Relaxed structures from a DFT study of an O vacancy near the interface of amorphous Hf0.5Zr0.5O2 on amorphous SiO2

They can include metastable forms and reference structures, such as a clean host or a free molecule. Learned potentials proposed many of the starting structures, and made any amorphous part.

A periodic cell (Hf20O149Si35Zr20, charge +2), relaxed in HSE06:
224
Lattice="11 0 0 0 11 0 0 0 24.4819" pbc="T T T"
Hf 8.001 7.363 0.063
Si 7.923 2.316 0.218
O 6.983 3.657 0.159
Zr 3.264 10.731 0.255
O 1.129 3.261 0.535
O 0.657 8.664 0.461
Hf 4.274 7.571 0.904
O 6.983 1.2 0.988
O 9.249 2.752 1.081
Zr 10.586 4.643 1.114
O 6.196 8.014 1.222
O 1.548 0.205 1.301
O 8.684 5.75 1.285
Hf 10.756 10.272 1.3
O 8.958 8.646 1.447
Zr 7.226 10.039 1.526
O 3.964 0.829 1.881
O 3.421 9.248 1.936
O 9.022 0.088 2.049
Zr 2.201 2.084 2.027
O 0.516 5.927 2.354
O 4.131 3.298 2.462
O 3.332 6.668 2.46
Hf 5.604 1.897 2.743
Hf 7.788 4.91 2.893
O 0.161 1.568 2.977
O 7.333 2.928 2.991
O 0.174 9.044 2.99
O 5.82 10.774 3.019
Hf 9.217 1.869 3.104
O 9.711 4.138 3.185
Hf 1.63 7.601 3.32
O 1.596 3.564 3.381
O 7.533 9.148 3.389
O 5.86 5.428 3.451
Zr 9.316 8.25 3.503
Zr 3.857 4.973 3.593
Zr 3.709 10.431 3.565
O 2.502 0.991 3.855
O 8.204 6.549 4.044
Zr 0.269 4.988 4.35
O 8.227 0.571 4.49
O 2.793 8.7 4.55
O 2.128 5.961 4.63
O 10.893 7.116 4.597
O 5.277 1.669 4.703
Hf 1.091 2.021 4.906
Zr 6.693 10.109 4.937
O 9.921 2.39 5.208
O 3.746 3.824 5.258
O 4.678 10.142 5.333
O 7.37 4.336 5.372
Zr 6.548 6.221 5.403
O 6.16 8.185 5.529
O 9.176 8.957 5.479
O 0.259 0.203 5.589
O 4.483 6.253 5.571
O 1.166 3.844 5.865
O 10.004 5.24 5.981
Zr 9.283 0.375 6.17
Hf 4.176 8.276 6.186
O 2.41 1.384 6.447
Hf 4.327 2.221 6.39
Zr 8.821 3.678 6.439
Zr 9.943 7.319 6.452
Hf 2.697 5.112 6.581
O 7.406 10.6 6.843
O 7.986 6.593 7.005
O 0.332 8.535 7.237
Zr 1.333 10.802 7.235
O 8.418 1.848 7.253
O 2.749 9.429 7.402
O 5.994 2.825 7.608
O 0.971 5.859 7.73
O 3.249 6.87 7.659
O 4.769 0.652 7.771
O 3.602 3.791 7.804
O 10.462 0.069 8.05
O 5.038 8.676 8.037
Zr 6.795 0.934 8.264
O 5.722 5.74 8.344
O 9.018 4.195 8.511
Hf 1.613 7.728 8.562
O 0.822 3.077 8.699
Hf 7.749 6.077 8.951
Hf 4.037 10.19 8.988
O 2.198 0.407 9.104
Hf 5.18 3.877 9.148
O 9.726 6.756 9.139
Zr 0.026 4.771 9.239
Hf 4.75 7.196 9.482
O 6.13 10.437 9.598
O 8.551 1.064 9.692
O 6.891 7.638 9.808
O 3.108 8.456 9.793
O 0.395 9.138 9.908
Zr 10.246 10.928 9.994
Zr 1.912 2.198 10.068
O 6.259 2.193 10.128
O 6.984 4.561 10.144
O 1.024 6.466 10.221
O 3.878 2.714 10.258
Hf 8.255 3.013 10.299
O 3.753 5.673 10.487
O 9.813 4.13 10.911
Zr 10.366 7.679 10.853
O 9.065 9.423 10.864
O 0.142 1.477 10.977
Zr 7.043 9.355 10.972
O 1.311 3.969 11.1
O 4.065 10.681 11.233
O 5.116 8.349 11.315
Hf 4.898 1.551 11.61
O 8.788 6.696 11.726
Hf 2.184 5.672 11.828
O 6.943 0.175 12.059
Si 4.188 9.347 12.183
O 2.936 1.87 12.35
O 8.601 2.307 12.325
Hf 10.692 3.063 12.45
O 0.571 7.051 12.561
O 2.86 8.742 12.855
Si 7.398 1.396 13.042
O 6.026 2.273 13.049
O 7.19 8.241 12.995
Si 8.317 7.052 13.201
O 3.327 6.059 13.392
O 0.891 4.41 13.499
O 5.139 9.758 13.47
O 0.55 1.755 13.608
Si 2.127 1.495 13.716
O 9.524 7.808 13.97
O 2.321 10.934 13.961
O 7.752 5.84 14.096
Si 0.097 7.467 14.081
Si 6.151 8.722 14.209
Si 2.301 9.391 14.262
O 7.857 0.89 14.494
O 0.829 8.815 14.517
O 9.652 4.159 14.553
O 5.381 7.377 14.594
Si 4.304 6.134 14.654
O 5.052 4.702 14.782
Si 0.205 4.69 14.948
O 2.774 2.28 14.959
O 0.323 6.285 15.145
O 7.145 9.453 15.243
Si 8.31 4.854 15.265
O 3.196 9.113 15.557
Si 7.854 10.857 15.74
O 7.194 3.832 15.819
Si 5.577 3.893 16.089
O 3.539 6.338 16.07
O 4.963 2.407 16.285
O 0.6 3.936 16.286
O 9.365 10.823 16.321
Si 3.413 1.952 16.408
O 8.887 5.711 16.493
O 3.158 0.42 16.807
O 6.987 0.303 17.017
O 0.387 1.367 17.003
Si 3.437 9.85 16.981
Si 0.967 2.834 17.428
O 5.07 4.703 17.411
O 4.974 9.752 17.352
O 2.578 2.808 17.503
Si 4.302 6.14 17.49
Si 10.088 0.573 17.58
O 5.502 7.195 17.683
Si 8.988 5.731 18.114
O 2.593 9.077 18.107
Si 6.26 10.332 18.081
O 9.205 1.712 18.345
O 7.114 9.025 18.527
O 3.229 6.479 18.646
O 10.327 6.499 18.554
O 8.888 4.238 18.675
O 10.421 10.484 18.721
O 0.295 3.218 18.847
O 7.772 6.51 18.755
Si 6.571 7.53 18.84
Si 9.724 2.987 19.217
Si 2.68 7.908 19.233
O 5.95 0.179 19.406
O 1.228 7.688 19.814
Si 10.717 7.209 19.954
Si 9.854 10.134 20.205
O 5.958 7.31 20.314
O 9.838 8.526 20.314
O 3.636 8.41 20.449
O 8.366 10.702 20.454
Si 6.924 0.386 20.675
O 9.511 2.805 20.813
O 7.064 1.968 20.907
O 10.521 6.13 21.154
Si 4.709 7.544 21.306
O 10.819 10.849 21.293
Si 8.19 2.749 21.753
O 3.958 6.196 21.789
O 6.206 10.747 21.962
O 7.669 4.222 22.139
O 5.318 8.362 22.581
Si 0.368 0.308 22.73
O 0.947 1.838 22.685
Si 10.662 6.564 22.713
O 1.015 7.51 22.658
O 2.535 4.079 22.873
O 5.122 4.144 22.883
Si 3.819 5.1 22.991
O 1.668 10.266 23.048
Si 6.075 9.686 23.138
O 8.383 1.964 23.176
O 9.385 7.399 23.186
Si 6.611 4.567 23.322
Si 1.899 2.784 23.61
Si 1.529 8.671 23.615
O 6.719 6.103 23.71
O 10.813 5.353 23.786
O 7.469 9.352 23.901
O 10.387 0.03 23.954
O 3.098 8.615 24.026
O 3 1.79 24.283
O 3.838 5.915 24.38
O 5.222 10.301 24.381

A periodic cell (Hf20O149Si35Zr20, charge +1, net moment 1 μB), relaxed in HSE06:
224
Lattice="11 0 0 0 11 0 0 0 24.4819" pbc="T T T"
O 6.969 3.643 0.123
Hf 7.987 7.355 0.1
Si 7.926 2.318 0.205
Zr 3.248 10.735 0.265
O 1.112 3.273 0.545
O 0.647 8.66 0.469
Hf 4.26 7.577 0.923
O 6.987 1.196 0.966
O 9.244 2.758 1.076
Zr 10.56 4.656 1.141
O 6.183 8.011 1.233
O 1.528 0.21 1.305
O 8.657 5.746 1.317
Hf 10.743 10.262 1.313
O 8.954 8.652 1.468
Zr 7.236 10.051 1.543
O 3.949 0.84 1.879
O 3.417 9.262 1.933
Zr 2.187 2.096 2.037
O 9.024 0.103 2.056
O 0.502 5.934 2.372
O 4.123 3.31 2.456
O 3.315 6.684 2.473
Hf 5.594 1.906 2.729
O 0.159 1.601 2.98
O 7.322 2.933 2.969
Hf 7.768 4.92 2.962
O 0.172 9.051 3.007
O 5.814 10.785 3.004
Hf 9.215 1.891 3.112
O 9.71 4.142 3.196
O 1.612 3.584 3.389
Hf 1.624 7.612 3.356
O 7.536 9.176 3.41
O 5.838 5.457 3.456
Zr 3.844 4.978 3.6
Zr 9.314 8.267 3.554
Zr 3.698 10.445 3.569
O 2.489 1.002 3.851
O 8.195 6.586 4.063
Zr 0.269 4.994 4.372
O 8.217 0.598 4.485
O 2.131 5.972 4.645
O 10.899 7.119 4.628
O 2.781 8.732 4.56
O 5.265 1.682 4.682
Hf 1.086 2.034 4.921
Zr 6.682 10.147 4.945
O 9.913 2.423 5.222
O 3.772 3.861 5.277
O 7.397 4.373 5.288
O 4.673 10.171 5.323
Zr 6.534 6.258 5.438
O 6.171 8.22 5.545
O 9.191 8.95 5.515
O 0.23 0.225 5.563
O 4.481 6.296 5.599
O 1.186 3.859 5.867
O 10.01 5.236 6.003
Zr 9.264 0.405 6.182
Hf 4.19 8.334 6.237
O 2.403 1.382 6.434
Hf 4.325 2.225 6.388
Zr 8.788 3.702 6.449
Zr 9.968 7.309 6.508
Hf 2.708 5.143 6.601
O 7.396 10.624 6.84
O 7.987 6.577 6.999
O 0.362 8.569 7.231
Zr 1.306 10.773 7.204
O 8.394 1.873 7.25
O 2.754 9.457 7.412
O 5.983 2.868 7.569
O 4.781 0.661 7.716
O 0.983 5.905 7.697
O 3.283 6.902 7.68
O 3.565 3.772 7.834
O 10.415 0.049 8.014
O 5.046 8.785 8.05
Zr 6.764 0.962 8.278
O 5.737 5.778 8.322
O 8.992 4.209 8.509
O 0.833 3.115 8.649
Hf 1.649 7.773 8.571
Hf 7.757 6.086 8.964
O 2.056 0.404 9.065
Hf 5.184 3.94 9.137
O 9.741 6.787 9.068
Hf 3.968 10.337 9.079
Zr 0.024 4.772 9.22
Hf 4.789 7.304 9.456
O 8.565 1.107 9.698
O 6.12 10.521 9.686
O 6.917 7.662 9.774
O 3.129 8.534 9.801
O 0.448 9.149 9.903
Zr 1.992 2.246 10.008
Zr 10.281 10.943 9.957
O 6.202 2.228 10.062
O 6.968 4.598 10.165
O 1.029 6.486 10.18
Hf 8.216 3.02 10.341
O 3.85 3.143 10.476
O 3.744 5.832 10.459
O 9.111 9.38 10.717
Zr 10.383 7.686 10.809
O 0.194 1.51 10.92
O 9.796 4.129 10.89
O 1.284 4.015 11.046
Zr 7.089 9.375 10.982
O 5.161 8.359 11.324
O 4.031 10.659 11.336
Hf 4.704 1.627 11.485
O 8.81 6.671 11.679
Hf 2.227 5.692 11.765
Si 4.23 9.32 12.226
O 7.422 10.928 12.197
O 2.756 1.837 12.269
O 8.622 2.319 12.337
Hf 10.744 3.017 12.361
O 0.596 7.023 12.532
O 6.043 2.007 12.893
O 2.922 8.663 12.897
Si 7.489 1.291 13.038
O 7.213 8.174 12.986
Si 8.337 6.992 13.164
O 3.337 6.009 13.381
O 0.874 4.32 13.5
O 5.202 9.741 13.49
O 0.448 1.674 13.623
Si 2.027 1.426 13.679
O 9.545 7.735 13.946
O 2.282 10.873 13.92
O 7.759 5.785 14.061
Si 0.118 7.403 14.056
Si 6.205 8.686 14.202
Si 2.308 9.336 14.261
O 0.844 8.746 14.521
O 7.846 0.955 14.579
O 9.632 4.138 14.637
Si 4.319 6.116 14.634
O 5.403 7.354 14.593
O 5.063 4.68 14.769
O 2.745 2.205 14.897
Si 0.197 4.626 14.941
O 0.346 6.223 15.123
O 7.193 9.431 15.237
Si 8.3 4.858 15.287
O 3.205 9.09 15.562
Si 7.858 10.848 15.753
O 7.186 3.836 15.855
Si 5.568 3.869 16.079
O 3.56 6.327 16.056
O 4.956 2.377 16.219
Si 3.41 1.913 16.343
O 0.613 3.907 16.297
O 9.368 10.793 16.342
O 8.813 5.782 16.503
O 3.186 0.389 16.784
O 6.979 0.248 17.041
O 0.405 1.329 17.006
Si 3.438 9.822 16.983
Si 0.987 2.799 17.419
O 5.028 4.65 17.407
O 4.962 9.686 17.401
O 2.597 2.769 17.458
Si 4.311 6.113 17.477
Si 10.102 0.546 17.584
O 5.553 7.119 17.678
Si 8.986 5.735 18.115
O 2.56 9.071 18.103
Si 6.259 10.277 18.104
O 9.224 1.688 18.352
O 8.939 4.216 18.611
O 3.245 6.485 18.63
O 10.327 6.502 18.556
O 7.116 8.974 18.555
O 10.44 10.464 18.732
O 0.331 3.175 18.851
O 7.79 6.463 18.854
Si 6.577 7.477 18.867
Si 9.75 2.973 19.201
Si 2.675 7.901 19.225
O 5.951 0.135 19.425
O 1.236 7.649 19.824
Si 10.717 7.196 19.965
Si 9.866 10.127 20.214
O 5.924 7.27 20.323
O 9.856 8.521 20.333
O 3.629 8.418 20.438
O 8.373 10.687 20.452
Si 6.934 0.373 20.68
O 9.514 2.824 20.797
O 7.078 1.958 20.887
O 10.504 6.124 21.169
Si 4.685 7.549 21.313
O 10.82 10.856 21.301
Si 8.193 2.755 21.737
O 3.91 6.22 21.809
O 6.228 10.757 21.982
O 7.65 4.223 22.11
O 5.31 8.376 22.57
Si 0.357 0.31 22.746
O 0.928 1.843 22.7
Si 10.636 6.569 22.729
O 0.989 7.518 22.662
O 2.518 4.087 22.884
O 5.107 4.165 22.861
Si 3.8 5.11 23.003
Si 6.07 9.689 23.149
O 1.658 10.267 23.058
O 8.398 1.977 23.16
O 9.36 7.404 23.202
Si 6.602 4.571 23.303
Si 1.879 2.792 23.625
Si 1.517 8.67 23.624
O 6.721 6.103 23.702
O 10.79 5.363 23.803
O 7.456 9.347 23.921
O 10.37 0.019 23.96
O 3.086 8.608 24.029
O 2.984 1.797 24.286
O 3.835 5.913 24.397
O 5.199 10.307 24.373

A periodic cell (Hf20O149Si35Zr20), relaxed in HSE06:
224
Lattice="11 0 0 0 11 0 0 0 24.4819" pbc="T T T"
O 7.047 3.691 0.089
Si 8.013 2.383 0.209
Hf 8.031 7.365 0.166
Zr 3.304 10.766 0.263
O 0.771 8.703 0.507
O 1.195 3.287 0.573
O 7.052 1.264 0.948
Hf 4.328 7.607 0.926
O 9.319 2.807 1.106
Zr 10.608 4.658 1.173
O 6.246 8.014 1.247
O 1.595 0.261 1.317
Hf 10.805 10.314 1.312
O 9.04 8.726 1.438
O 8.702 5.835 1.488
Zr 7.293 10.106 1.518
O 3.99 0.894 1.9
O 3.463 9.295 1.899
O 9.078 0.16 2.025
Zr 2.233 2.123 2.103
O 0.62 5.914 2.34
O 4.213 3.373 2.521
O 3.418 6.709 2.486
Hf 5.686 1.957 2.711
O 0.226 1.569 3.029
O 7.403 3.011 2.995
O 0.228 9.108 2.993
O 5.884 10.828 2.953
Hf 9.285 1.916 3.144
Hf 7.88 4.989 3.194
O 9.815 4.147 3.252
Hf 1.666 7.636 3.298
O 1.649 3.564 3.443
O 7.576 9.173 3.356
Zr 9.363 8.307 3.489
Zr 3.751 10.478 3.541
O 5.957 5.514 3.608
Zr 3.979 5.054 3.672
O 2.578 1.04 3.958
O 8.358 6.658 4.315
O 8.258 0.619 4.439
Zr 0.371 5.018 4.383
O 10.957 7.143 4.521
O 2.805 8.772 4.485
O 2.203 6.013 4.648
O 5.399 1.709 4.656
Zr 6.741 10.142 4.922
Hf 1.155 2.038 5.027
O 4.748 10.185 5.238
O 10.003 2.388 5.262
O 3.9 3.917 5.36
O 7.58 4.428 5.411
O 9.288 9.079 5.427
O 6.216 8.197 5.51
O 4.502 6.314 5.614
O 0.328 0.222 5.699
Zr 6.548 6.251 5.7
O 1.271 3.919 5.868
O 10.152 5.301 6.072
Zr 9.251 0.439 6.188
Hf 4.177 8.379 6.172
Zr 9.873 7.316 6.34
Hf 4.498 2.236 6.355
O 2.486 1.681 6.612
Zr 8.966 3.674 6.583
Hf 2.777 5.196 6.62
O 7.37 10.674 6.797
O 8.065 6.744 7.104
O 0.474 8.182 7.242
O 2.882 9.643 7.183
Zr 1.025 10.208 7.237
O 8.368 1.88 7.253
O 3.189 7.017 7.541
O 4.816 0.624 7.629
O 5.93 2.899 7.653
O 10.116 10.671 7.944
O 3.457 3.729 7.968
O 1.233 5.547 8.023
O 5.087 8.799 7.95
O 0.173 2.917 8.245
O 5.829 5.774 8.16
Zr 6.724 0.997 8.356
O 8.856 4.251 8.524
Zr 2.042 2.265 8.6
O 1.847 0.262 8.808
Hf 1.626 7.426 8.854
Hf 7.778 6.037 9.025
Hf 3.861 10.394 8.974
Hf 5.102 3.991 9.339
Zr 10.885 4.599 9.284
O 9.797 6.5 9.29
Hf 4.87 7.386 9.33
O 3.117 8.517 9.655
O 6.011 10.496 9.715
O 8.411 1.089 9.756
O 0.363 8.939 9.76
O 6.896 7.61 9.857
Zr 10.034 10.717 9.93
O 3.804 5.782 10.006
O 6.033 2.236 10.129
O 6.912 4.623 10.248
O 1.484 3.612 10.423
O 1.079 6.269 10.532
Hf 8.011 2.915 10.642
O 8.977 9.194 10.761
O 9.887 3.688 10.948
O 0.027 0.954 10.981
Zr 10.377 7.604 10.997
Zr 6.951 9.364 11.086
O 4.077 3.687 11.207
O 5.016 8.335 11.293
O 3.766 10.622 11.278
Hf 4.208 1.702 11.458
Hf 2.634 5.099 11.53
Hf 0.335 2.643 11.934
O 8.919 6.574 11.993
Si 4.093 9.328 12.202
O 7.484 10.841 12.274
O 2.395 1.881 12.428
O 7.924 2.408 12.498
O 0.354 7.771 12.675
O 5.511 1.489 12.899
Si 7.076 1.158 13.101
O 0.975 4.337 13.092
O 3.435 5.928 13.144
O 7.203 8.153 13.054
O 2.884 8.715 13.075
Si 8.345 7.019 13.41
O 5.206 9.733 13.358
O 0.292 1.862 13.78
Si 1.823 1.41 13.905
O 1.93 10.844 14.084
Si 0.025 7.566 14.228
Si 6.112 8.677 14.187
O 7.663 5.848 14.278
O 9.598 4.153 14.407
O 9.42 7.781 14.365
Si 0.195 4.548 14.538
Si 4.283 6.06 14.498
O 5.293 7.346 14.519
Si 2.268 9.34 14.45
O 7.454 0.937 14.659
O 5.039 4.637 14.722
O 0.379 6.122 14.816
O 2.74 2.141 14.992
O 0.936 8.636 15.01
Si 8.356 4.763 15.267
O 6.983 9.414 15.332
O 3.357 9.306 15.644
Si 7.625 10.856 15.821
O 0.661 3.84 15.912
O 7.181 3.803 15.864
O 3.458 6.298 15.89
Si 5.566 3.906 16.073
O 4.898 2.452 16.349
O 9.161 10.874 16.368
Si 3.356 1.987 16.473
O 9.055 5.485 16.53
O 0.263 1.409 16.945
O 3.085 0.5 17.01
O 6.777 0.275 17.122
Si 3.34 9.927 17.135
Si 0.857 2.917 17.214
O 5.041 4.796 17.34
Si 4.207 6.196 17.329
O 2.458 2.899 17.467
Si 9.972 0.632 17.557
O 5.351 7.316 17.557
O 4.749 9.807 17.836
Si 8.921 5.711 18.11
O 2.353 9.072 18.083
Si 6.149 10.376 18.283
O 9.119 1.781 18.351
O 7.641 6.566 18.442
O 3.121 6.497 18.488
O 0.135 3.433 18.574
O 10.208 6.512 18.64
O 7.013 9.053 18.639
Si 6.443 7.539 18.725
O 10.365 10.565 18.712
O 8.697 4.311 18.869
Si 9.665 3.074 19.172
Si 2.592 7.885 19.17
O 5.981 0.276 19.591
O 1.207 7.584 19.869
Si 10.667 7.215 20.009
O 5.878 7.171 20.196
Si 9.891 10.195 20.218
O 3.61 8.389 20.342
O 9.872 8.589 20.344
O 8.417 10.756 20.546
Si 7.01 0.493 20.796
O 9.651 2.848 20.789
O 7.189 2.076 20.952
O 10.455 6.17 21.234
Si 4.697 7.566 21.223
O 10.908 10.894 21.275
Si 8.349 2.844 21.762
O 3.934 6.271 21.82
O 7.804 4.314 22.128
O 6.321 10.925 22.127
O 5.38 8.478 22.396
Si 0.434 0.332 22.731
O 1.006 1.867 22.718
O 1.034 7.516 22.705
O 5.205 4.228 22.804
Si 10.659 6.601 22.784
O 2.603 4.11 22.911
Si 3.881 5.145 23
Si 6.121 9.716 23.14
O 1.729 10.282 23.054
O 8.556 2.06 23.182
Si 6.695 4.627 23.276
O 9.425 7.468 23.289
Si 1.964 2.81 23.648
Si 1.597 8.682 23.631
O 6.791 6.157 23.688
O 10.79 5.37 23.837
O 10.444 0.026 23.94
O 7.491 9.336 23.92
O 3.174 8.614 23.991
O 3.078 1.809 24.271
O 3.936 5.932 24.402
O 5.25 10.272 24.402

A periodic cell (Hf20O149Si35Zr20), relaxed in HSE06:
224
Lattice="11 0 0 0 11 0 0 0 24.4819" pbc="T T T"
O 6.957 3.644 0.104
Hf 7.976 7.362 0.124
Si 7.919 2.325 0.202
Zr 3.242 10.745 0.273
O 0.641 8.667 0.482
O 1.1 3.283 0.553
Hf 4.248 7.582 0.937
O 6.984 1.199 0.955
O 9.234 2.768 1.073
Zr 10.541 4.662 1.156
O 6.171 8.017 1.237
O 1.518 0.218 1.309
O 8.639 5.751 1.332
Hf 10.735 10.269 1.335
O 8.943 8.662 1.482
Zr 7.239 10.069 1.558
O 3.939 0.857 1.881
O 3.426 9.28 1.921
O 9.017 0.12 2.058
Zr 2.175 2.108 2.052
O 0.492 5.935 2.375
O 4.111 3.324 2.48
O 3.305 6.697 2.484
Hf 5.579 1.92 2.754
O 0.146 1.606 2.98
O 7.309 2.943 2.962
Hf 7.753 4.933 2.995
O 0.16 9.057 3.018
O 5.808 10.803 3.001
Hf 9.207 1.907 3.125
O 9.703 4.146 3.199
O 1.595 3.585 3.398
Hf 1.607 7.614 3.374
O 7.539 9.203 3.426
O 5.83 5.477 3.461
Zr 3.849 4.999 3.633
Zr 9.306 8.277 3.598
Zr 3.683 10.454 3.568
O 2.475 1.01 3.852
O 8.189 6.6 4.078
Zr 0.267 4.993 4.384
O 8.204 0.62 4.481
O 2.757 8.758 4.547
O 10.904 7.117 4.641
O 5.249 1.696 4.698
O 2.13 5.978 4.653
Hf 1.077 2.039 4.939
Zr 6.67 10.173 4.959
O 9.9 2.448 5.234
O 3.77 3.878 5.306
O 7.396 4.388 5.271
O 4.664 10.174 5.3
O 0.199 0.242 5.545
Zr 6.536 6.278 5.482
O 6.18 8.235 5.536
O 9.203 8.932 5.543
O 4.483 6.311 5.598
O 1.188 3.867 5.87
O 10.01 5.234 6.007
Zr 9.24 0.441 6.199
Hf 4.195 8.361 6.253
O 2.386 1.381 6.437
Hf 4.31 2.234 6.425
Zr 8.769 3.727 6.468
Hf 2.7 5.159 6.625
Zr 9.998 7.293 6.553
O 7.394 10.65 6.838
O 8.007 6.569 7.006
O 0.386 8.595 7.23
Zr 1.272 10.742 7.179
O 8.362 1.905 7.259
O 2.761 9.476 7.406
O 4.805 0.611 7.637
O 5.934 2.893 7.589
O 0.972 5.948 7.66
O 3.298 6.92 7.674
O 3.522 3.787 7.889
O 10.368 0.023 7.986
O 5.075 8.818 8.011
Zr 6.723 0.998 8.296
O 5.772 5.802 8.306
O 8.979 4.225 8.518
O 0.829 3.133 8.612
Hf 1.682 7.804 8.574
O 1.937 0.379 9.035
Hf 7.77 6.094 8.989
O 9.766 6.803 9.04
Hf 3.893 10.476 9.119
Hf 5.151 3.996 9.199
Zr 0.033 4.754 9.215
Hf 4.84 7.39 9.411
O 8.577 1.126 9.712
O 6.956 7.711 9.742
O 6.112 10.579 9.729
O 3.163 8.579 9.793
O 0.478 9.136 9.907
Zr 10.308 10.945 9.932
Zr 2.061 2.248 9.97
O 6.204 2.283 10.052
O 1.072 6.481 10.146
O 6.967 4.637 10.199
Hf 8.198 3.024 10.371
O 3.805 5.865 10.368
O 3.856 3.309 10.636
O 9.14 9.362 10.671
Zr 10.412 7.676 10.794
O 0.229 1.498 10.886
O 9.808 4.114 10.885
O 1.294 4.02 11.017
Zr 7.117 9.407 10.973
O 5.205 8.361 11.319
Hf 4.64 1.653 11.441
O 4.021 10.648 11.371
O 8.82 6.64 11.634
Hf 2.315 5.662 11.672
Si 4.264 9.31 12.224
O 7.591 10.858 12.249
O 2.695 1.813 12.257
O 8.655 2.312 12.348
Hf 10.789 2.965 12.307
O 0.644 6.967 12.5
O 6.082 1.903 12.827
O 2.971 8.628 12.906
Si 7.537 1.251 13.036
O 7.245 8.142 12.97
Si 8.362 6.956 13.125
O 3.371 5.977 13.334
O 0.852 4.235 13.519
O 5.246 9.722 13.488
O 0.408 1.605 13.619
Si 1.991 1.383 13.669
O 9.587 7.69 13.889
O 2.278 10.836 13.927
O 7.781 5.762 14.042
Si 0.158 7.341 14.017
Si 6.243 8.656 14.183
Si 2.331 9.297 14.252
O 0.877 8.682 14.506
O 7.848 0.952 14.602
Si 4.335 6.097 14.598
O 5.429 7.327 14.575
O 9.614 4.111 14.724
O 5.066 4.657 14.752
O 2.715 2.168 14.889
Si 0.187 4.574 14.947
O 0.355 6.175 15.104
O 7.223 9.397 15.233
Si 8.29 4.865 15.307
O 3.224 9.065 15.561
Si 7.864 10.825 15.75
O 7.175 3.848 15.883
O 3.572 6.321 16.021
Si 5.556 3.853 16.07
O 4.949 2.359 16.194
Si 3.404 1.889 16.323
O 0.632 3.894 16.319
O 9.369 10.77 16.358
O 8.762 5.83 16.515
O 3.202 0.366 16.777
O 6.973 0.205 17.039
O 0.41 1.31 17.011
Si 3.437 9.8 16.979
Si 0.999 2.777 17.425
O 4.991 4.625 17.394
Si 4.306 6.102 17.449
O 4.95 9.647 17.435
O 2.609 2.735 17.459
Si 10.105 0.533 17.588
O 5.569 7.08 17.669
Si 8.977 5.741 18.117
O 2.534 9.066 18.092
Si 6.257 10.246 18.111
O 9.227 1.677 18.353
O 8.966 4.21 18.576
O 3.239 6.489 18.599
O 10.313 6.514 18.562
O 7.109 8.944 18.576
O 10.452 10.46 18.744
O 0.345 3.147 18.862
O 7.785 6.433 18.901
Si 6.568 7.444 18.877
Si 9.758 2.967 19.193
Si 2.665 7.896 19.21
O 5.957 0.124 19.422
O 1.236 7.627 19.827
Si 10.711 7.194 19.975
Si 9.872 10.13 20.223
O 5.894 7.238 20.323
O 9.864 8.525 20.348
O 3.621 8.419 20.419
O 8.377 10.689 20.446
Si 6.939 0.373 20.675
O 9.507 2.838 20.788
O 7.079 1.959 20.877
O 10.491 6.128 21.18
Si 4.664 7.552 21.312
O 10.815 10.866 21.313
Si 8.187 2.764 21.731
O 3.875 6.235 21.818
O 6.238 10.76 21.979
O 7.635 4.231 22.095
O 5.301 8.389 22.553
O 0.914 1.85 22.711
Si 10.618 6.578 22.742
O 0.969 7.531 22.669
Si 0.348 0.315 22.762
O 5.097 4.185 22.846
O 2.505 4.094 22.889
Si 3.784 5.12 23.01
Si 6.064 9.695 23.148
O 1.65 10.273 23.066
O 8.399 1.989 23.152
O 9.342 7.413 23.212
Si 6.593 4.582 23.295
Si 1.866 2.801 23.636
Si 1.507 8.675 23.636
O 6.718 6.112 23.698
O 10.773 5.37 23.811
O 7.442 9.351 23.929
O 10.359 0.019 23.972
O 3.078 8.605 24.03
O 2.975 1.808 24.287
O 3.828 5.915 24.405
O 5.181 10.326 24.351
